Relaxed crystal structures

SrCa2(O2)3 (I4/mmm), relaxed in r2SCAN:
{"group": "I4/mmm", "cell": {"a": 3.378, "c": 19.954}, "sites": [["Sr", "2a", 0, 0, 0], ["Ca", "4e", 0, 0, 0.3315], ["O", "4e", 0, 0, 0.1314], ["O", "4e", 0, 0, 0.2059], ["O", "4e", 0, 0, 0.4624]]}

SrCa2(O2)3 (C2), relaxed in r2SCAN:
{"group": "C2", "cell": {"a": 6.632, "b": 3.868, "c": 9.507, "beta": 90.07}, "sites": [["Sr", "2a", 0, 0.5205, 0], ["Ca", "4c", 0.742, 0.7477, 0.34], ["O", "4c", 0.9027, 0.2573, 0.2372], ["O", "4c", 0.8308, 0.0227, 0.1236], ["O", "4c", 0.0787, 0.7346, 0.4438]]}

BeAs2O6 (C2), relaxed in r2SCAN:
{"group": "C2", "cell": {"a": 8.442, "b": 4.758, "c": 5.427, "beta": 89.65}, "sites": [["Be", "2a", 0, 0.4513, 0], ["As", "4c", 0.2236, 0.7603, 0.3089], ["O", "4c", 0.1444, 0.2494, 0.9143], ["O", "4c", 0.0469, 0.6446, 0.2368], ["O", "4c", 0.8021, 0.0953, 0.5694]]}

Na2Si(O2)3 (P321), relaxed in r2SCAN:
{"group": "P321", "cell": {"a": 5.558, "c": 3.98}, "sites": [["Si", "1a", 0, 0, 0], ["Na", "2d", "1/3", "2/3", 0.4096], ["O", "6g", 0.3007, 0.0498, 0.185]]}

Na2Si(O2)3 (P321), relaxed in HSE06:
{"group": "P321", "cell": {"a": 5.588, "c": 4.065}, "sites": [["Si", "1a", 0, 0, 0], ["Na", "2d", "1/3", "2/3", 0.4391], ["O", "6g", 0.2954, 0.0399, 0.1798]]}

Na2Zr(O2)3 (P-62m), relaxed in r2SCAN:
{"group": "P-62m", "cell": {"a": 5.934, "c": 4.11}, "sites": [["Na", "2c", "1/3", "2/3", 0], ["Zr", "1b", 0, 0, 0.5], ["O", "6i", 0.3222, 0, 0.3171]]}

Na2Zr(O2)3 (P31m), relaxed in r2SCAN:
{"group": "P31m", "cell": {"a": 5.923, "c": 3.994}, "sites": [["Na", "2b", "1/3", "2/3", 0], ["Zr", "1a", 0, 0, 0.5629], ["O", "3c", 0.2968, 0, 0.2804], ["O", "3c", 0.3381, 0, 0.6484]]}
